Relaxed crystal structures

RbK3Os2O6 (P-3), relaxed in r2SCAN:
{"group": "P-3", "cell": {"a": 6.469, "c": 7.372}, "sites": [["Rb", "1a", 0, 0, 0], ["K", "1b", 0, 0, 0.5], ["K", "2d", "1/3", "2/3", 0.2537], ["Os", "2d", "1/3", "2/3", 0.7405], ["O", "6g", 0.0968, 0.3645, 0.7383]]}

Na3Co2SbO6 (C2/m), relaxed in r2SCAN:
{"group": "C2/m", "cell": {"a": 5.371, "b": 9.263, "c": 5.608, "beta": 108.63}, "sites": [["Na", "2a", 0, 0, 0], ["Na", "4g", 0, 0.3256, 0], ["Co", "4h", 0, 0.1657, 0.5], ["Sb", "2d", 0, 0.5, 0.5], ["O", "4i", 0.2531, 0, 0.7051], ["O", "8j", 0.2261, 0.3418, 0.7055]]}

Li3MnCr2O6 (P-1), relaxed in r2SCAN:
{"group": "P-1", "cell": {"a": 2.921, "b": 5.91, "c": 6.488, "alpha": 102.93, "beta": 102.62, "gamma": 92.94}, "sites": [["Li", "1a", 0, 0, 0], ["Li", "2i", 0.3028, 0.6766, 0.6703], ["Mn", "1c", 0, 0.5, 0], ["Cr", "2i", 0.3568, 0.1644, 0.6689], ["O", "2i", 0.1205, 0.602, 0.3202], ["O", "2i", 0.1748, 0.0712, 0.3449], ["O", "2i", 0.4575, 0.7457, 0.0092]]}

Li2Ni3AlO6 (C2), relaxed in r2SCAN:
{"group": "C2", "cell": {"a": 5.037, "b": 8.531, "c": 5.063, "beta": 110.42}, "sites": [["Li", "2a", 0, 0.1713, 0], ["Li", "2a", 0, 0.8577, 0], ["Ni", "2a", 0, 0.5081, 0], ["Ni", "2b", 0, 0.0073, 0.5], ["Ni", "2b", 0, 0.3426, 0.5], ["Al", "2b", 0, 0.6735, 0.5], ["O", "4c", 0.2247, 0.8428, 0.721], ["O", "4c", 0.2312, 0.5198, 0.7415], ["O", "4c", 0.2474, 0.6651, 0.2822]]}

Li3CoFe2O6 (C2/m), relaxed in r2SCAN:
{"group": "C2/m", "cell": {"a": 5.011, "b": 8.684, "c": 5.068, "beta": 109.02}, "sites": [["Li", "2a", 0, 0, 0], ["Li", "4g", 0, 0.342, 0], ["Co", "2d", 0, 0.5, 0.5], ["Fe", "4h", 0, 0.1673, 0.5], ["O", "4i", 0.255, 0, 0.7263], ["O", "8j", 0.235, 0.3404, 0.7285]]}

Li3FeAl2O6 (C2/m), relaxed in r2SCAN:
{"group": "C2/m", "cell": {"a": 4.942, "b": 8.56, "c": 5.031, "beta": 109.14}, "sites": [["Li", "2a", 0, 0, 0], ["Li", "4g", 0, 0.3319, 0], ["Fe", "2d", 0, 0.5, 0.5], ["Al", "4h", 0, 0.1666, 0.5], ["O", "4i", 0.2246, 0, 0.7206], ["O", "8j", 0.2475, 0.3257, 0.719]]}

Li3Cr2VO6 (C2/m), relaxed in r2SCAN:
{"group": "C2/m", "cell": {"a": 12.756, "b": 2.903, "c": 5.839, "beta": 104.58}, "sites": [["Li", "2a", 0, 0, 0], ["Li", "4i", 0.3309, 0, 0.6659], ["Cr", "4i", 0.333, 0, 0.1674], ["V", "2c", 0, 0, 0.5], ["O", "4i", 0.1646, 0, 0.5979], ["O", "4i", 0.1714, 0, 0.0683], ["O", "4i", 0.4958, 0, 0.2608]]}

Li3TiV2O6 (C2/m), relaxed in r2SCAN:
{"group": "C2/m", "cell": {"a": 12.871, "b": 2.899, "c": 5.916, "beta": 104.95}, "sites": [["Li", "2a", 0, 0, 0], ["Li", "4i", 0.3306, 0, 0.6695], ["Ti", "2c", 0, 0, 0.5], ["V", "4i", 0.3318, 0, 0.1602], ["O", "4i", 0.1603, 0, 0.5901], ["O", "4i", 0.1671, 0, 0.0764], ["O", "4i", 0.4987, 0, 0.2672]]}
